Relaxed crystal structures

Sr2CoO2Cl2 (I4/mmm), relaxed in r2SCAN+U:
{"group": "I4/mmm", "cell": {"a": 4.057, "c": 15.212}, "sites": [["Sr", "4e", 0, 0, 0.3927], ["Co", "2a", 0, 0, 0], ["O", "4c", 0, 0.5, 0], ["Cl", "4e", 0, 0, 0.1799]]}

Co2OCl2 (Fddd), relaxed in r2SCAN+U:
{"group": "Fddd", "origin": 2, "cell": {"a": 6.157, "b": 10.717, "c": 9.975}, "sites": [["Co", "16c", 0, 0, 0], ["O", "8a", 0.125, 0.125, 0.125], ["Cl", "16g", 0.125, 0.125, 0.8085]]}
